Relaxed structures from a DFT study of SiH3Me adsorbed on bare Cu(111)

They can include metastable forms and reference structures, such as a clean host or a free molecule. Learned potentials proposed many of the starting structures, and made any amorphous part.

A slab (CCu64H6Si), relaxed in r2SCAN+rVV10 with the first 32 atoms held:
72
Lattice="10.07 0 0 -5.035 8.7209 0 0 0 27" pbc="T T F"
Cu 0 1.454 5
Cu 2.518 1.454 5
Cu 5.035 1.454 5
Cu 7.553 1.454 5
Cu -1.259 3.634 5
Cu 1.259 3.634 5
Cu 3.776 3.634 5
Cu 6.294 3.634 5
Cu -2.518 5.814 5
Cu 0 5.814 5
Cu 2.518 5.814 5
Cu 5.035 5.814 5
Cu -3.776 7.994 5
Cu -1.259 7.994 5
Cu 1.259 7.994 5
Cu 3.776 7.994 5
Cu 1.259 0.727 7.056
Cu 3.776 0.727 7.056
Cu 6.294 0.727 7.056
Cu 8.811 0.727 7.056
Cu 0 2.907 7.056
Cu 2.518 2.907 7.056
Cu 5.035 2.907 7.056
Cu 7.553 2.907 7.056
Cu -1.259 5.087 7.056
Cu 1.259 5.087 7.056
Cu 3.776 5.087 7.056
Cu 6.294 5.087 7.056
Cu -2.518 7.267 7.056
Cu 0 7.267 7.056
Cu 2.518 7.267 7.056
Cu 5.035 7.267 7.056
Cu 2.494 0.014 9.113
Cu 4.99 0.018 9.108
Cu 7.516 0.024 9.088
Cu 10.035 0.02 9.089
Cu 1.222 2.199 9.093
Cu 3.744 2.195 9.105
Cu 6.258 2.201 9.093
Cu 8.772 2.201 9.088
Cu -0.04 4.38 9.091
Cu 2.483 4.38 9.098
Cu 5.006 4.381 9.105
Cu 7.515 4.391 9.109
Cu -1.309 6.57 9.135
Cu 1.222 6.565 9.09
Cu 3.742 6.563 9.093
Cu 6.27 6.554 9.114
Cu -0.05 1.482 11.124
Cu 2.459 1.511 11.12
Cu 4.993 1.494 11.126
Cu 7.508 1.48 11.121
Cu -1.292 3.635 11.114
Cu 1.214 3.66 11.13
Cu 3.725 3.664 11.133
Cu 6.239 3.651 11.126
Cu -0.015 5.824 11.101
Cu 2.473 5.839 11.129
Cu 4.957 5.836 11.12
Cu -3.856 8.04 11.113
Cu 1.242 8.022 11.113
Cu 3.727 8.024 11.124
Cu -2.575 5.82 11.213
Cu -1.292 8.043 11.207
H -2.779 5.53 12.776
H -1.148 8.391 12.76
Si -1.967 6.961 13.193
H 0.112 5.761 13.839
H -3.075 7.6 13.954
C -0.702 6.251 14.38
H -1.17 5.514 15.035
H -0.274 7.047 14.993

A slab (CCu64H6Si), relaxed in r2SCAN+rVV10 with the first 32 atoms held:
72
Lattice="10.07 0 0 -5.035 8.7209 0 0 0 27" pbc="T T F"
Cu 0 1.454 5
Cu 2.518 1.454 5
Cu 5.035 1.454 5
Cu 7.553 1.454 5
Cu -1.259 3.634 5
Cu 1.259 3.634 5
Cu 3.776 3.634 5
Cu 6.294 3.634 5
Cu -2.518 5.814 5
Cu 0 5.814 5
Cu 2.518 5.814 5
Cu 5.035 5.814 5
Cu -3.776 7.994 5
Cu -1.259 7.994 5
Cu 1.259 7.994 5
Cu 3.776 7.994 5
Cu 1.259 0.727 7.056
Cu 3.776 0.727 7.056
Cu 6.294 0.727 7.056
Cu 8.811 0.727 7.056
Cu 0 2.907 7.056
Cu 2.518 2.907 7.056
Cu 5.035 2.907 7.056
Cu 7.553 2.907 7.056
Cu -1.259 5.087 7.056
Cu 1.259 5.087 7.056
Cu 3.776 5.087 7.056
Cu 6.294 5.087 7.056
Cu -2.518 7.267 7.056
Cu 0 7.267 7.056
Cu 2.518 7.267 7.056
Cu 5.035 7.267 7.056
Cu 2.492 0.012 9.112
Cu 4.987 0.016 9.109
Cu 7.516 0.022 9.087
Cu 10.032 0.023 9.085
Cu 1.22 2.198 9.089
Cu 3.739 2.196 9.097
Cu 6.258 2.2 9.092
Cu 8.775 2.199 9.086
Cu -0.04 4.394 9.109
Cu 2.478 4.38 9.098
Cu 4.999 4.382 9.098
Cu 7.518 4.378 9.09
Cu -1.285 6.569 9.138
Cu 1.211 6.554 9.109
Cu 3.738 6.564 9.09
Cu 6.258 6.564 9.089
Cu -0.057 1.479 11.119
Cu 2.461 1.497 11.123
Cu 4.994 1.51 11.114
Cu 7.501 1.482 11.124
Cu -1.327 3.636 11.109
Cu 1.212 3.648 11.123
Cu 3.73 3.664 11.131
Cu 6.24 3.661 11.129
Cu -2.605 5.824 11.101
Cu 2.496 5.838 11.113
Cu 4.98 5.841 11.128
Cu -3.859 8.021 11.111
Cu 1.239 8.038 11.106
Cu 3.725 8.023 11.123
Cu -0.044 5.822 11.213
Cu -1.322 8.044 11.219
H 0.143 5.529 12.778
H -1.433 8.357 12.789
Si -0.658 6.936 13.223
H -2.756 5.736 13.801
H 0.442 7.55 14.012
C -1.947 6.205 14.368
H -1.495 5.444 15.009
H -2.381 6.986 14.997

A slab (CCu64H6Si), relaxed in r2SCAN+rVV10 with the first 32 atoms held:
72
Lattice="10.07 0 0 -5.035 8.7209 0 0 0 27" pbc="T T F"
Cu 0 1.454 5
Cu 2.518 1.454 5
Cu 5.035 1.454 5
Cu 7.553 1.454 5
Cu -1.259 3.634 5
Cu 1.259 3.634 5
Cu 3.776 3.634 5
Cu 6.294 3.634 5
Cu -2.518 5.814 5
Cu 0 5.814 5
Cu 2.518 5.814 5
Cu 5.035 5.814 5
Cu -3.776 7.994 5
Cu -1.259 7.994 5
Cu 1.259 7.994 5
Cu 3.776 7.994 5
Cu 1.259 0.727 7.056
Cu 3.776 0.727 7.056
Cu 6.294 0.727 7.056
Cu 8.811 0.727 7.056
Cu 0 2.907 7.056
Cu 2.518 2.907 7.056
Cu 5.035 2.907 7.056
Cu 7.553 2.907 7.056
Cu -1.259 5.087 7.056
Cu 1.259 5.087 7.056
Cu 3.776 5.087 7.056
Cu 6.294 5.087 7.056
Cu -2.518 7.267 7.056
Cu 0 7.267 7.056
Cu 2.518 7.267 7.056
Cu 5.035 7.267 7.056
Cu 2.477 0.018 9.084
Cu 4.999 0.017 9.1
Cu 7.518 0.02 9.088
Cu 10.032 0.019 9.082
Cu 1.22 2.214 9.107
Cu 3.74 2.201 9.097
Cu 6.261 2.203 9.1
Cu 8.773 2.209 9.104
Cu 2.469 4.377 9.107
Cu 4.999 4.386 9.084
Cu 7.528 4.375 9.108
Cu -1.284 6.554 9.108
Cu 1.214 6.559 9.104
Cu 3.74 6.564 9.082
Cu 6.254 6.563 9.082
Cu -0.039 4.383 9.165
Cu -0.051 1.441 11.097
Cu 2.481 1.463 11.118
Cu 4.984 1.482 11.134
Cu 7.486 1.467 11.117
Cu 3.75 3.66 11.118
Cu 6.216 3.66 11.12
Cu 4.982 5.847 11.123
Cu -2.608 5.866 11.102
Cu 2.502 5.864 11.097
Cu -3.831 8.023 11.123
Cu -1.321 8.048 11.12
Cu 1.213 8.044 11.117
Cu 3.726 8.023 11.12
Cu -1.359 3.64 11.193
Cu 1.259 3.634 11.197
Cu -0.057 5.897 11.193
H -1.405 3.469 12.819
H 0.068 6.02 12.82
H 1.272 3.626 12.898
Si -0.096 4.414 13.052
C -0.244 4.496 14.918
H -1.16 5.024 15.19
H -0.28 3.49 15.339
H 0.608 5.031 15.342

A slab (CCu64H6Si), relaxed in r2SCAN+rVV10 with the first 32 atoms held:
72
Lattice="10.07 0 0 -5.035 8.7209 0 0 0 27" pbc="T T F"
Cu 0 1.454 5
Cu 2.518 1.454 5
Cu 5.035 1.454 5
Cu 7.553 1.454 5
Cu -1.259 3.634 5
Cu 1.259 3.634 5
Cu 3.776 3.634 5
Cu 6.294 3.634 5
Cu -2.518 5.814 5
Cu 0 5.814 5
Cu 2.518 5.814 5
Cu 5.035 5.814 5
Cu -3.776 7.994 5
Cu -1.259 7.994 5
Cu 1.259 7.994 5
Cu 3.776 7.994 5
Cu 1.259 0.727 7.056
Cu 3.776 0.727 7.056
Cu 6.294 0.727 7.056
Cu 8.811 0.727 7.056
Cu 0 2.907 7.056
Cu 2.518 2.907 7.056
Cu 5.035 2.907 7.056
Cu 7.553 2.907 7.056
Cu -1.259 5.087 7.056
Cu 1.259 5.087 7.056
Cu 3.776 5.087 7.056
Cu 6.294 5.087 7.056
Cu -2.518 7.267 7.056
Cu 0 7.267 7.056
Cu 2.518 7.267 7.056
Cu 5.035 7.267 7.056
Cu 2.478 0.022 9.09
Cu 4.998 0.021 9.098
Cu 7.518 0.022 9.092
Cu 10.033 0.021 9.087
Cu 1.223 2.215 9.109
Cu 3.74 2.205 9.098
Cu 6.261 2.205 9.097
Cu 8.774 2.214 9.11
Cu -0.038 4.369 9.138
Cu 2.468 4.379 9.11
Cu 5 4.386 9.089
Cu 7.529 4.376 9.112
Cu -1.297 6.56 9.088
Cu 1.226 6.562 9.09
Cu 3.742 6.563 9.086
Cu 6.255 6.562 9.085
Cu -0.048 1.449 11.106
Cu 2.486 1.461 11.113
Cu 4.986 1.479 11.13
Cu 7.483 1.461 11.114
Cu 3.74 3.667 11.123
Cu 6.228 3.661 11.123
Cu -2.582 5.873 11.111
Cu -0.053 5.885 11.101
Cu 2.482 5.872 11.109
Cu 4.985 5.851 11.119
Cu -3.827 8.025 11.124
Cu -1.309 8.028 11.128
Cu 1.209 8.028 11.129
Cu 3.726 8.025 11.124
Cu -1.333 3.664 11.219
Cu 1.23 3.668 11.214
H -1.664 3.604 12.787
H 1.572 3.654 12.782
Si -0.046 3.646 13.224
H -0.046 6.062 13.803
H -0.029 2.384 14.012
C -0.061 5.127 14.37
H -0.961 5.118 14.988
H 0.816 5.11 15.021

A slab (CCu64H6Si), relaxed in rev-vdW-DF2 with the first 32 atoms held:
72
Lattice="10.204 0 0 -5.102 8.8369 0 0 0 27.3591" pbc="T T F"
Cu 0 1.473 5.066
Cu 2.551 1.473 5.066
Cu 5.102 1.473 5.066
Cu 7.653 1.473 5.066
Cu -1.276 3.682 5.066
Cu 1.276 3.682 5.066
Cu 3.826 3.682 5.066
Cu 6.378 3.682 5.066
Cu -2.551 5.891 5.066
Cu 0 5.891 5.066
Cu 2.551 5.891 5.066
Cu 5.102 5.891 5.066
Cu -3.826 8.1 5.066
Cu -1.276 8.1 5.066
Cu 1.276 8.1 5.066
Cu 3.826 8.1 5.066
Cu 1.276 0.737 7.15
Cu 3.826 0.737 7.15
Cu 6.378 0.737 7.15
Cu 8.928 0.737 7.15
Cu 0 2.946 7.15
Cu 2.551 2.946 7.15
Cu 5.102 2.946 7.15
Cu 7.653 2.946 7.15
Cu -1.276 5.155 7.15
Cu 1.276 5.155 7.15
Cu 3.826 5.155 7.15
Cu 6.378 5.155 7.15
Cu -2.551 7.364 7.15
Cu 0 7.364 7.15
Cu 2.552 7.364 7.15
Cu 5.102 7.364 7.15
Cu 2.531 0.012 9.233
Cu 5.057 0.015 9.23
Cu 7.618 0.024 9.205
Cu 10.169 0.02 9.203
Cu 1.241 2.226 9.21
Cu 3.796 2.224 9.222
Cu 6.344 2.229 9.21
Cu 8.89 2.228 9.206
Cu -0.037 4.435 9.205
Cu 2.518 4.437 9.216
Cu 5.074 4.438 9.222
Cu 7.617 4.45 9.23
Cu 3.795 6.649 9.21
Cu 6.357 6.639 9.233
Cu 1.243 6.652 9.205
Cu -1.325 6.656 9.254
Cu -0.006 5.895 11.236
Cu -0.047 1.5 11.272
Cu 2.497 1.527 11.266
Cu 5.062 1.51 11.271
Cu 7.61 1.498 11.27
Cu -1.305 3.683 11.259
Cu 1.235 3.705 11.277
Cu 3.78 3.709 11.281
Cu 6.326 3.698 11.271
Cu 2.511 5.915 11.277
Cu 5.028 5.911 11.266
Cu -3.907 8.147 11.251
Cu 1.261 8.126 11.258
Cu 3.78 8.128 11.272
Cu -2.602 5.901 11.358
Cu -1.309 8.141 11.357
H -2.785 5.641 12.953
H -1.175 8.43 12.953
Si -1.98 7.035 13.409
H 0.118 5.826 14.014
H -3.089 7.676 14.18
C -0.702 6.298 14.577
H -1.169 5.532 15.214
H -0.275 7.084 15.217

A slab (CCu64H6Si), relaxed in vdW-DF2 with the first 32 atoms held:
72
Lattice="10.6168 0 0 -5.3084 9.1944 0 0 0 28.4661" pbc="T T F"
Cu 0 1.533 5.271
Cu 2.655 1.533 5.271
Cu 5.308 1.533 5.271
Cu 7.963 1.533 5.271
Cu -1.327 3.831 5.271
Cu 1.327 3.831 5.271
Cu 3.981 3.831 5.271
Cu 6.636 3.831 5.271
Cu -2.655 6.13 5.271
Cu 0 6.13 5.271
Cu 2.655 6.13 5.271
Cu 5.308 6.13 5.271
Cu -3.981 8.428 5.271
Cu -1.327 8.428 5.271
Cu 1.327 8.428 5.271
Cu 3.981 8.428 5.271
Cu 1.327 0.766 7.439
Cu 3.981 0.766 7.439
Cu 6.636 0.766 7.439
Cu 9.289 0.766 7.439
Cu 0 3.065 7.439
Cu 2.655 3.065 7.439
Cu 5.308 3.065 7.439
Cu 7.963 3.065 7.439
Cu -1.327 5.363 7.439
Cu 1.327 5.363 7.439
Cu 3.981 5.363 7.439
Cu 6.636 5.363 7.439
Cu -2.655 7.662 7.439
Cu 0 7.662 7.439
Cu 2.655 7.662 7.439
Cu 5.308 7.662 7.439
Cu 2.632 0.013 9.589
Cu 5.286 0.014 9.588
Cu 7.941 0.014 9.588
Cu 10.593 0.014 9.587
Cu 1.304 2.311 9.587
Cu 3.959 2.312 9.589
Cu 6.613 2.311 9.588
Cu 9.267 2.311 9.588
Cu -0.022 4.608 9.584
Cu 2.632 4.61 9.588
Cu 5.286 4.61 9.589
Cu 7.94 4.61 9.589
Cu -1.351 6.91 9.59
Cu 1.307 6.91 9.584
Cu 3.959 6.91 9.587
Cu 6.613 6.908 9.59
Cu -0.023 1.546 11.744
Cu 2.631 1.547 11.742
Cu 5.287 1.546 11.743
Cu 7.941 1.545 11.744
Cu -1.348 3.842 11.739
Cu 1.305 3.843 11.741
Cu 3.958 3.844 11.744
Cu 6.613 3.843 11.742
Cu -2.678 6.14 11.745
Cu -0.017 6.14 11.726
Cu 2.633 6.143 11.741
Cu 5.284 6.143 11.742
Cu -4.007 8.443 11.736
Cu -1.348 8.444 11.743
Cu 1.307 8.441 11.74
Cu 3.959 8.441 11.743
H 0.386 5.894 14.636
H -2.658 6.263 14.789
H -1.451 8.336 14.86
C -0.01 6.082 15.637
Si -1.641 7.034 15.55
H -0.147 5.117 16.131
H 0.742 6.645 16.195
H -2.17 7.294 16.911

A slab (CCu64H6Si), relaxed in RPBE with the first 32 atoms held:
72
Lattice="10.3882 0 0 -5.1941 8.9965 0 0 0 27.8532" pbc="T T F"
Cu 0 1.5 5.158
Cu 2.598 1.5 5.158
Cu 5.194 1.5 5.158
Cu 7.792 1.5 5.158
Cu -1.299 3.749 5.158
Cu 1.299 3.749 5.158
Cu 3.895 3.749 5.158
Cu 6.493 3.749 5.158
Cu -2.598 5.998 5.158
Cu 0 5.998 5.158
Cu 2.598 5.998 5.158
Cu 5.194 5.998 5.158
Cu -3.895 8.247 5.158
Cu -1.299 8.247 5.158
Cu 1.299 8.247 5.158
Cu 3.895 8.247 5.158
Cu 1.299 0.75 7.279
Cu 3.895 0.75 7.279
Cu 6.493 0.75 7.279
Cu 9.089 0.75 7.279
Cu 0 2.999 7.279
Cu 2.598 2.999 7.279
Cu 5.194 2.999 7.279
Cu 7.792 2.999 7.279
Cu -1.299 5.248 7.279
Cu 1.299 5.248 7.279
Cu 3.895 5.248 7.279
Cu 6.493 5.248 7.279
Cu -2.598 7.497 7.279
Cu 0 7.497 7.279
Cu 2.598 7.497 7.279
Cu 5.194 7.497 7.279
Cu 2.578 0.011 9.402
Cu 5.144 0.013 9.4
Cu 7.753 0.025 9.367
Cu 10.351 0.021 9.364
Cu 1.263 2.266 9.371
Cu 3.864 2.265 9.383
Cu 6.457 2.27 9.372
Cu 9.049 2.269 9.367
Cu -0.038 4.515 9.367
Cu 2.563 4.518 9.378
Cu 5.164 4.518 9.383
Cu 7.754 4.535 9.4
Cu -1.351 6.777 9.426
Cu 1.265 6.772 9.367
Cu 3.863 6.77 9.372
Cu 6.473 6.758 9.403
Cu -0.004 6 11.431
Cu -3.982 8.297 11.443
Cu -0.051 1.528 11.462
Cu 5.152 1.536 11.463
Cu 7.746 1.526 11.463
Cu 2.542 1.555 11.457
Cu -1.33 3.751 11.451
Cu 1.258 3.771 11.468
Cu 3.848 3.776 11.473
Cu 6.44 3.767 11.463
Cu 2.557 6.021 11.469
Cu 5.119 6.017 11.458
Cu 1.281 8.273 11.451
Cu 3.845 8.276 11.462
Cu -2.645 6.016 11.583
Cu -1.339 8.279 11.582
H -2.803 5.803 13.217
H -1.232 8.524 13.216
Si -2.07 7.194 13.704
H -3.223 7.86 14.39
H -0.019 6.001 14.537
C -0.875 6.503 15.007
H -1.398 5.777 15.646
H -0.497 7.321 15.637

The free adsorbate (CH6Si), relaxed in rev-vdW-DF2:
8
CH6Si
Si 0.135 -0.869 -0.121
H -1.154 -1.568 -0.4
H 0.745 -1.483 1.095
H 1.053 -1.105 -1.274
C -0.15 0.968 0.135
H -0.826 1.146 0.983
H 0.797 1.486 0.341
H -0.599 1.425 -0.759

The free adsorbate (CH6Si), relaxed in vdW-DF2:
8
CH6Si
Si 0.136 -0.877 -0.122
H -1.145 -1.57 -0.399
H 0.742 -1.484 1.087
H 1.048 -1.109 -1.267
C -0.151 0.973 0.135
H -0.822 1.151 0.978
H 0.79 1.489 0.34
H -0.597 1.427 -0.752

The free adsorbate (CH6Si), relaxed in RPBE:
8
CH6Si
Si 0.136 -0.874 -0.122
H -1.156 -1.578 -0.403
H 0.746 -1.494 1.097
H 1.059 -1.114 -1.277
C -0.152 0.977 0.136
H -0.826 1.155 0.986
H 0.796 1.495 0.34
H -0.603 1.433 -0.757
